Relaxed structures: C2/m NbAs2(001) on Pmc21 AlGaN2(010) [wurtzite (10-10)]

4 cells of NbAs2(001) on 4 of AlGaN2(010), with [110] along [001]; the film is strained by +2.5% and −2.2% in the plane and +0.0% along its normal. The learned potential PET-MAD placed the film on the substrate, for up to three pairs of terminations. DFT then relaxed up to 6 Å on each side of the interface, with the rest of the substrate held and the rest of the film rigid, and the same atoms of each slab alone.

The interface (32 Al, 32 As, 32 Ga, 64 N and 16 Nb atoms), relaxed in r2SCAN+rVV10:
176
Lattice="0 5.0877 0 -12.5658 0 0 0 0 48" pbc="T T F"
N -9.424 1.965 7.218
N -6.283 1.965 7.218
N -3.141 1.965 7.218
N 0 1.965 7.218
Ga -9.425 0.17 7.432
Ga -6.283 0.17 7.432
Ga -3.142 0.17 7.432
Ga 0 0.17 7.432
Al -10.994 2.531 7.98
Al -7.853 2.531 7.98
Al -4.711 2.531 7.98
Al -1.57 2.531 7.98
N -10.995 4.422 8.087
N -7.853 4.422 8.087
N -4.712 4.422 8.087
N -1.57 4.422 8.087
N -10.995 1.895 9.822
N -7.854 1.895 9.822
N -4.713 1.895 9.822
N -1.571 1.895 9.822
Al -10.995 0.012 9.906
Al -7.854 0.012 9.906
Al -4.712 0.012 9.906
Al -1.571 0.012 9.906
Ga -9.425 2.53 10.75
Ga -6.283 2.53 10.75
Ga -3.142 2.53 10.75
Ga -0.001 2.53 10.75
N -9.425 4.499 10.732
N -6.283 4.499 10.732
N -3.142 4.499 10.732
N 0 4.499 10.732
Ga -9.424 0.002 12.589
Ga -6.283 0.002 12.589
Ga -3.142 0.002 12.589
Ga 0 0.002 12.589
N -9.424 1.963 12.618
N -6.283 1.963 12.618
N -3.142 1.963 12.618
N 0 1.963 12.618
Al -10.995 2.544 13.491
Al -7.854 2.544 13.491
Al -4.712 2.544 13.491
Al -1.571 2.544 13.491
N -10.995 4.433 13.528
N -7.854 4.433 13.528
N -4.712 4.433 13.528
N -1.571 4.433 13.528
Al -10.995 0 15.293
Al -7.854 0 15.293
Al -4.712 0 15.293
Al -1.571 0 15.293
N -10.995 1.889 15.256
N -7.854 1.889 15.256
N -4.712 1.889 15.256
N -1.571 1.889 15.256
Ga -9.424 2.546 16.194
Ga -6.283 2.546 16.194
Ga -3.142 2.546 16.194
Ga 0 2.546 16.194
N -9.424 4.507 16.165
N -6.283 4.507 16.165
N -3.142 4.507 16.165
N 0 4.507 16.165
Ga -9.424 0.002 18.025
Ga -6.283 0.002 18.025
Ga -3.142 0.002 18.025
Ga 0 0.002 18.025
N -9.424 1.963 18.054
N -6.283 1.963 18.054
N -3.142 1.963 18.054
N 0 1.963 18.054
Al -10.995 2.544 18.926
Al -7.854 2.544 18.926
Al -4.712 2.544 18.926
Al -1.571 2.544 18.926
N -10.995 4.433 18.963
N -7.854 4.433 18.963
N -4.712 4.433 18.963
N -1.571 4.433 18.963
Al -10.995 0 20.728
Al -7.854 0 20.728
Al -4.712 0 20.728
Al -1.571 0 20.728
N -10.995 1.889 20.691
N -7.854 1.889 20.691
N -4.712 1.889 20.691
N -1.571 1.889 20.691
Ga -9.424 2.546 21.629
Ga -6.283 2.546 21.629
Ga -3.142 2.546 21.629
Ga 0 2.546 21.629
N -9.424 4.507 21.6
N -6.283 4.507 21.6
N -3.142 4.507 21.6
N 0 4.507 21.6
Ga -12.553 0.043 23.439
Ga -9.394 0.021 23.463
Ga -3.124 0.011 23.462
N -9.431 1.981 23.475
N -6.274 1.95 23.485
N -3.117 1.97 23.482
N 0 1.997 23.482
Ga -6.263 5.075 23.473
Al -7.857 2.546 24.335
Al -4.694 2.529 24.342
Al -10.999 2.61 24.333
Al -1.561 2.591 24.364
N -7.832 4.429 24.413
N -4.678 4.414 24.396
N -10.989 4.496 24.38
N -1.538 4.479 24.402
Al -10.933 0.121 26.125
N -7.928 1.845 26.078
N -4.685 1.803 26.086
N -11.016 2.011 26.098
N -1.56 1.963 26.142
Al -1.483 0.081 26.155
Al -7.801 5.037 26.236
Al -4.675 5.005 26.203
Ga -6.355 2.375 26.941
Ga -9.478 2.767 27.038
N -3.019 4.54 27.031
N -9.432 4.696 27.047
Ga -3.186 2.468 27.102
Ga -12.548 2.622 27.127
N -6.184 4.328 27.061
N -12.509 4.625 27.108
Nb -11.921 0.381 28.995
Nb -2.596 4.3 29.005
Nb -8.585 1.518 29.134
Nb -5.529 3.248 29.134
As -1.57 1.754 29.492
As -10.939 2.808 29.504
As -4.73 0.661 29.733
As -7.867 4.158 29.663
As -0.657 4.417 31.038
As -10.092 0.51 31.072
As -6.889 1.904 31.135
As -3.762 3.216 31.187
Nb -12.356 1.839 31.639
Nb -2.918 0.632 31.698
Nb -9.233 3.077 31.66
Nb -6.063 4.437 31.728
As -4.779 0.761 33.603
As -1.629 2.026 33.575
As -11.098 3.267 33.564
As -7.975 4.543 33.573
As -11.854 0.521 33.953
As -8.713 1.793 33.953
As -5.571 3.065 33.953
As -2.43 4.337 33.953
Nb -1.161 0.668 35.831
Nb -10.586 1.94 35.831
Nb -7.444 3.212 35.831
Nb -4.303 4.484 35.831
As -6.594 0.667 36.383
As -3.453 1.939 36.383
As -0.311 3.211 36.383
As -9.736 4.483 36.383
As -11.986 0.861 37.951
As -8.845 2.133 37.951
As -5.703 3.405 37.951
As -2.562 4.677 37.951
Nb -4.848 0.851 38.455
Nb -1.707 2.123 38.455
Nb -11.131 3.395 38.455
Nb -7.99 4.667 38.455
As -6.704 0.947 40.49
As -3.563 2.219 40.49
As -0.421 3.491 40.49
As -9.846 4.763 40.49
As -1.361 1.266 40.93
As -10.786 2.538 40.93
As -7.644 3.81 40.93
As -4.503 5.082 40.93

The strained slab of C2/m NbAs2(001) alone (32 As and 16 Nb atoms), relaxed in r2SCAN+rVV10:
48
Lattice="0 5.0877 0 -12.5658 0 0 0 0 25.6" pbc="T T F"
As -3.71 0.221 6.984
As -0.569 1.493 6.984
As -9.992 2.765 6.984
As -6.851 4.037 6.984
Nb -10.79 0.136 7.328
Nb -7.649 1.408 7.328
Nb -4.507 2.68 7.328
Nb -1.366 3.952 7.328
As -9.357 1.126 9.18
As -6.216 2.398 9.18
As -3.074 3.67 9.18
As -12.498 4.942 9.18
Nb -2.248 1.194 9.334
Nb -11.672 2.466 9.334
Nb -8.531 3.738 9.334
Nb -5.389 5.01 9.334
As -4.093 1.263 11.262
As -0.952 2.535 11.262
As -10.376 3.807 11.262
As -7.234 5.079 11.262
As -11.162 1.073 11.662
As -8.021 2.345 11.662
As -4.879 3.616 11.662
As -1.738 4.888 11.662
Nb -0.47 1.219 13.539
Nb -9.894 2.491 13.539
Nb -6.753 3.763 13.539
Nb -3.611 5.035 13.539
As -5.902 1.218 14.091
As -2.761 2.49 14.091
As -12.185 3.762 14.091
As -9.044 5.034 14.091
As -1.87 0.141 15.659
As -11.295 1.413 15.659
As -8.153 2.685 15.659
As -5.012 3.957 15.659
Nb -7.298 0.131 16.163
Nb -4.156 1.403 16.163
Nb -1.015 2.675 16.163
Nb -10.439 3.946 16.163
As -9.154 0.226 18.198
As -6.012 1.498 18.198
As -2.871 2.77 18.198
As -12.295 4.042 18.198
As -3.811 0.546 18.638
As -0.67 1.818 18.638
As -10.094 3.09 18.638
As -6.953 4.362 18.638

The interface (32 Al, 32 As, 32 Ga, 64 N and 16 Nb atoms), relaxed in r2SCAN+rVV10:
176
Lattice="0 5.0877 0 -12.5658 0 0 0 0 48" pbc="T T F"
N -9.424 1.965 6.861
N -6.283 1.965 6.861
N -3.141 1.965 6.861
N 0 1.965 6.861
Ga -9.425 0.17 7.075
Ga -6.283 0.17 7.075
Ga -3.142 0.17 7.075
Ga 0 0.17 7.075
Al -10.994 2.531 7.624
Al -7.853 2.531 7.624
Al -4.711 2.531 7.624
Al -1.57 2.531 7.624
N -10.995 4.422 7.73
N -7.853 4.422 7.73
N -4.712 4.422 7.73
N -1.57 4.422 7.73
Al -10.995 0.012 9.549
Al -7.854 0.012 9.549
Al -4.712 0.012 9.549
Al -1.571 0.012 9.549
N -10.995 1.895 9.465
N -7.854 1.895 9.465
N -4.713 1.895 9.465
N -1.571 1.895 9.465
Ga -9.425 2.53 10.393
Ga -6.283 2.53 10.393
Ga -3.142 2.53 10.393
Ga -0.001 2.53 10.393
N -9.425 4.499 10.375
N -6.283 4.499 10.375
N -3.142 4.499 10.375
N 0 4.499 10.375
Ga -9.424 0.002 12.233
Ga -6.283 0.002 12.233
Ga -3.142 0.002 12.233
Ga 0 0.002 12.233
N -9.424 1.963 12.262
N -6.283 1.963 12.262
N -3.142 1.963 12.262
N 0 1.963 12.262
Al -10.995 2.544 13.134
Al -7.854 2.544 13.134
Al -4.712 2.544 13.134
Al -1.571 2.544 13.134
N -10.995 4.433 13.171
N -7.854 4.433 13.171
N -4.712 4.433 13.171
N -1.571 4.433 13.171
Al -10.995 0 14.936
Al -7.854 0 14.936
Al -4.712 0 14.936
Al -1.571 0 14.936
N -10.995 1.889 14.899
N -7.854 1.889 14.899
N -4.712 1.889 14.899
N -1.571 1.889 14.899
Ga -9.424 2.546 15.837
Ga -6.283 2.546 15.837
Ga -3.142 2.546 15.837
Ga 0 2.546 15.837
N -9.424 4.507 15.808
N -6.283 4.507 15.808
N -3.142 4.507 15.808
N 0 4.507 15.808
Ga -9.424 0.002 17.668
Ga -6.283 0.002 17.668
Ga -3.142 0.002 17.668
Ga 0 0.002 17.668
N -9.424 1.963 17.697
N -6.283 1.963 17.697
N -3.142 1.963 17.697
N 0 1.963 17.697
Al -10.995 2.544 18.569
Al -7.854 2.544 18.569
Al -4.712 2.544 18.569
Al -1.571 2.544 18.569
N -10.995 4.433 18.606
N -7.854 4.433 18.606
N -4.712 4.433 18.606
N -1.571 4.433 18.606
N -10.995 1.889 20.334
N -7.854 1.889 20.334
N -4.712 1.889 20.334
N -1.571 1.889 20.334
Al -10.995 0 20.371
Al -7.854 0 20.371
Al -4.712 0 20.371
Al -1.571 0 20.371
N -9.424 4.507 21.243
N -6.283 4.507 21.243
N -3.142 4.507 21.243
N 0 4.507 21.243
Ga -9.424 2.546 21.272
Ga -6.283 2.546 21.272
Ga -3.142 2.546 21.272
Ga 0 2.546 21.272
Ga -3.125 0.003 23.104
Ga -0.005 0.014 23.105
N -6.275 1.948 23.112
N -9.447 1.953 23.122
N -3.111 1.959 23.121
N -0.016 1.971 23.135
Ga -9.434 5.076 23.118
Ga -6.288 5.078 23.096
Al -4.693 2.531 23.942
Al -7.865 2.53 23.959
Al -11.009 2.552 24.009
Al -1.565 2.559 24.029
N -11.033 4.442 24.045
N -7.839 4.412 24.013
N -4.697 4.413 24.019
N -1.567 4.454 24.103
N -7.871 1.813 25.693
N -4.655 1.834 25.681
N -11.032 1.888 25.77
N -1.575 1.929 25.826
Al -7.907 5.019 25.835
Al -4.716 5.035 25.785
Al -10.947 5.082 25.846
Al -1.565 0.022 25.876
Ga -6.277 2.39 26.48
N -9.437 4.423 26.572
N -6.28 4.428 26.625
Ga -9.421 2.57 26.658
N -3.152 4.488 26.748
Ga -3.18 2.514 26.773
Ga -12.538 2.555 26.793
N -12.554 4.556 26.839
As -3.447 0.563 28.363
As -6.124 3.595 28.447
As -12.521 0.665 28.455
As -9.049 1.545 28.84
Nb -1.721 0.883 30.32
Nb -11.121 2.021 30.254
Nb -8.071 3.506 30.284
Nb -4.869 4.796 30.343
As -0.858 3.39 30.846
As -7.126 0.966 30.941
As -4.004 2.211 30.864
As -10.322 4.631 30.922
As -9.387 2.243 32.339
As -6.258 3.561 32.337
As -3.072 4.804 32.349
As -12.504 0.967 32.352
Nb -2.201 2.25 32.939
Nb -8.524 4.801 32.946
Nb -5.37 0.994 32.968
Nb -11.665 3.503 32.952
As -7.249 1.129 34.831
As -4.108 2.401 34.831
As -0.966 3.673 34.831
As -10.391 4.945 34.831
As -1.725 0.892 35.209
As -11.15 2.164 35.209
As -8.008 3.436 35.209
As -4.867 4.708 35.209
Nb -3.609 1.041 37.079
Nb -0.468 2.313 37.079
Nb -9.892 3.585 37.079
Nb -6.751 4.857 37.079
As -9.037 1.039 37.661
As -5.895 2.311 37.661
As -2.754 3.583 37.661
As -12.178 4.855 37.661
As -1.863 1.228 39.224
As -11.288 2.499 39.224
As -8.146 3.771 39.224
As -5.005 5.043 39.224
Nb -7.311 1.22 39.752
Nb -4.17 2.492 39.752
Nb -1.028 3.764 39.752
Nb -10.453 5.036 39.752
As -0.038 0.667 41.168
As -9.462 1.938 41.168
As -6.321 3.21 41.168
As -3.179 4.482 41.168

The strained slab of C2/m NbAs2(001) alone (32 As and 16 Nb atoms), relaxed in r2SCAN+rVV10:
48
Lattice="0 5.0877 0 -12.5658 0 0 0 0 25.92" pbc="T T F"
As -6.138 3.395 6.632
As -3.48 1.045 6.855
As -12.138 0.053 7.09
As -8.994 1.237 7.105
Nb -8.018 3.423 8.401
Nb -4.992 4.677 8.369
Nb -1.631 0.833 8.534
Nb -11.128 2.056 8.534
As -7.211 0.856 9.023
As -0.835 3.379 8.998
As -10.302 4.603 8.976
As -4.058 2.252 9.058
As -9.392 2.277 10.545
As -6.295 3.529 10.48
As -3.106 4.8 10.485
As -12.493 1.03 10.611
Nb -5.389 0.97 11.079
Nb -2.243 2.246 11.097
Nb -11.693 3.549 11.129
Nb -8.531 4.8 11.111
As -7.274 1.141 12.982
As -4.132 2.413 12.982
As -0.991 3.685 12.982
As -10.415 4.957 12.982
As -1.75 0.903 13.36
As -11.174 2.175 13.36
As -8.033 3.447 13.36
As -4.891 4.719 13.36
Nb -3.634 1.052 15.23
Nb -0.492 2.324 15.23
Nb -9.916 3.596 15.23
Nb -6.775 4.868 15.23
As -9.061 1.05 15.812
As -5.919 2.322 15.812
As -2.778 3.594 15.812
As -12.202 4.866 15.812
As -1.888 1.239 17.375
As -11.312 2.511 17.375
As -8.171 3.783 17.375
As -5.029 5.055 17.375
Nb -7.336 1.232 17.903
Nb -4.194 2.503 17.903
Nb -1.053 3.775 17.903
Nb -10.477 5.047 17.903
As -0.062 0.678 19.319
As -9.486 1.95 19.319
As -6.345 3.222 19.319
As -3.203 4.494 19.319

The interface (32 Al, 32 As, 32 Ga, 64 N and 16 Nb atoms), relaxed in r2SCAN+rVV10:
176
Lattice="0 5.0877 0 -12.5658 0 0 0 0 48" pbc="T T F"
N -9.424 1.965 7.318
N -6.283 1.965 7.318
N -3.141 1.965 7.318
N 0 1.965 7.318
Ga -9.425 0.17 7.532
Ga -6.283 0.17 7.532
Ga -3.142 0.17 7.532
Ga 0 0.17 7.532
Al -10.994 2.531 8.081
Al -7.853 2.531 8.081
Al -4.711 2.531 8.081
Al -1.57 2.531 8.081
N -10.995 4.422 8.187
N -7.853 4.422 8.187
N -4.712 4.422 8.187
N -1.57 4.422 8.187
N -10.995 1.895 9.922
N -7.854 1.895 9.922
N -4.713 1.895 9.922
N -1.571 1.895 9.922
Al -10.995 0.012 10.007
Al -7.854 0.012 10.007
Al -4.712 0.012 10.007
Al -1.571 0.012 10.007
N -9.425 4.499 10.832
N -6.283 4.499 10.832
N -3.142 4.499 10.832
N 0 4.499 10.832
Ga -9.425 2.53 10.85
Ga -6.283 2.53 10.85
Ga -3.142 2.53 10.85
Ga -0.001 2.53 10.85
Ga -9.424 0.002 12.69
Ga -6.283 0.002 12.69
Ga -3.142 0.002 12.69
Ga 0 0.002 12.69
N -9.424 1.963 12.719
N -6.283 1.963 12.719
N -3.142 1.963 12.719
N 0 1.963 12.719
Al -10.995 2.544 13.591
Al -7.854 2.544 13.591
Al -4.712 2.544 13.591
Al -1.571 2.544 13.591
N -10.995 4.433 13.628
N -7.854 4.433 13.628
N -4.712 4.433 13.628
N -1.571 4.433 13.628
Al -10.995 0 15.393
Al -7.854 0 15.393
Al -4.712 0 15.393
Al -1.571 0 15.393
N -10.995 1.889 15.356
N -7.854 1.889 15.356
N -4.712 1.889 15.356
N -1.571 1.889 15.356
Ga -9.424 2.546 16.294
Ga -6.283 2.546 16.294
Ga -3.142 2.546 16.294
Ga 0 2.546 16.294
N -9.424 4.507 16.265
N -6.283 4.507 16.265
N -3.142 4.507 16.265
N 0 4.507 16.265
Ga -9.424 0.002 18.125
Ga -6.283 0.002 18.125
Ga -3.142 0.002 18.125
Ga 0 0.002 18.125
N -9.424 1.963 18.154
N -6.283 1.963 18.154
N -3.142 1.963 18.154
N 0 1.963 18.154
Al -10.995 2.544 19.026
Al -7.854 2.544 19.026
Al -4.712 2.544 19.026
Al -1.571 2.544 19.026
N -10.995 4.433 19.063
N -7.854 4.433 19.063
N -4.712 4.433 19.063
N -1.571 4.433 19.063
Al -10.995 0 20.828
Al -7.854 0 20.828
Al -4.712 0 20.828
Al -1.571 0 20.828
N -10.995 1.889 20.791
N -7.854 1.889 20.791
N -4.712 1.889 20.791
N -1.571 1.889 20.791
Ga -9.424 2.546 21.729
Ga -6.283 2.546 21.729
Ga -3.142 2.546 21.729
Ga 0 2.546 21.729
N -9.424 4.507 21.7
N -6.283 4.507 21.7
N -3.142 4.507 21.7
N 0 4.507 21.7
Ga -12.548 0.002 23.552
Ga -9.424 0.011 23.562
N -3.125 1.95 23.566
N -12.538 1.955 23.58
N -9.441 1.968 23.598
N -6.319 1.96 23.582
Ga -6.295 5.084 23.566
Ga -3.128 5.074 23.57
Al -4.718 2.54 24.4
Al -1.555 2.535 24.417
N -4.717 4.42 24.431
Al -10.999 2.547 24.474
Al -7.874 2.56 24.469
N -1.51 4.418 24.488
N -7.892 4.451 24.528
N -10.985 4.438 24.553
N -4.715 1.838 26.122
N -1.545 1.836 26.161
Al -10.984 0.013 26.301
Al -7.794 0.017 26.324
N -11.011 1.893 26.283
N -7.915 1.904 26.264
Al -4.697 5.045 26.257
Al -1.59 5.051 26.283
Ga -6.246 2.559 27.024
Ga -3.151 2.582 26.961
N -6.261 4.435 27.028
N -3.125 4.449 26.952
Ga -0.072 2.461 27.167
Ga -9.443 2.595 27.207
N -12.505 4.415 27.273
N -9.415 4.593 27.262
As -9.687 5.01 29.141
As -12.19 4.658 29.176
As -3.512 2.338 29.317
As -5.915 1.822 29.362
As -0.628 1.693 29.5
As -9.816 2.375 29.658
As -6.789 4.005 29.807
As -3.607 4.94 29.837
Nb -11.841 2.845 31.399
Nb -2.447 1.448 31.52
Nb -8.695 3.993 31.467
Nb -5.547 0.26 31.551
As -10.982 0.244 32.133
As -1.544 4.044 32.115
As -7.84 1.497 32.159
As -4.679 2.805 32.203
As -0.601 1.629 33.535
As -10.077 2.865 33.547
As -3.774 0.326 33.619
As -6.933 4.143 33.595
Nb -9.194 0.317 34.188
Nb -6.052 1.589 34.188
Nb -2.911 2.861 34.188
Nb -12.335 4.133 34.188
As -11.066 0.465 36.065
As -7.925 1.737 36.065
As -4.783 3.009 36.065
As -1.642 4.281 36.065
As -5.584 0.25 36.459
As -2.443 1.522 36.459
As -11.867 2.794 36.459
As -8.726 4.066 36.459
Nb -7.43 0.347 38.394
Nb -4.289 1.619 38.394
Nb -1.147 2.891 38.394
Nb -10.572 4.163 38.394
As -0.32 0.415 38.549
As -9.745 1.687 38.549
As -6.603 2.959 38.549
As -3.462 4.231 38.549
Nb -1.99 0.009 40.434
Nb -11.414 1.281 40.434
Nb -8.273 2.553 40.434
Nb -5.131 3.825 40.434
As -5.946 1.192 40.764
As -2.804 2.464 40.764
As -12.229 3.736 40.764
As -9.087 5.008 40.764

The strained slab of C2/m NbAs2(001) alone (32 As and 16 Nb atoms), relaxed in r2SCAN+rVV10:
48
Lattice="0 5.0877 0 -12.5658 0 0 0 0 25.6" pbc="T T F"
As -5.819 0.989 6.946
As -2.678 2.262 6.946
As -12.103 3.533 6.946
As -8.96 4.805 6.946
As -3.615 0.04 7.494
As -0.474 1.312 7.494
As -9.898 2.584 7.494
As -6.756 3.855 7.495
Nb -5.509 0.219 9.428
Nb -2.367 1.491 9.428
Nb -11.792 2.763 9.428
Nb -8.65 4.035 9.428
As -10.934 0.224 9.987
As -7.792 1.496 9.987
As -4.651 2.768 9.987
As -1.509 4.04 9.987
As -3.745 0.341 11.499
As -0.604 1.613 11.499
As -10.028 2.885 11.499
As -6.887 4.157 11.499
Nb -9.168 0.329 12.065
Nb -6.026 1.601 12.065
Nb -2.885 2.873 12.065
Nb -12.309 4.145 12.065
As -11.04 0.477 13.942
As -7.899 1.75 13.942
As -4.757 3.021 13.942
As -1.616 4.293 13.942
As -5.559 0.263 14.336
As -2.417 1.534 14.336
As -11.841 2.807 14.336
As -8.7 4.078 14.336
Nb -7.404 0.359 16.272
Nb -4.263 1.631 16.272
Nb -1.121 2.903 16.272
Nb -10.546 4.175 16.272
As -0.294 0.428 16.427
As -9.719 1.7 16.427
As -6.577 2.972 16.427
As -3.436 4.244 16.427
Nb -1.964 0.021 18.311
Nb -11.389 1.293 18.311
Nb -8.247 2.565 18.311
Nb -5.106 3.837 18.311
As -5.92 1.205 18.641
As -2.778 2.477 18.641
As -12.203 3.748 18.641
As -9.061 5.021 18.641
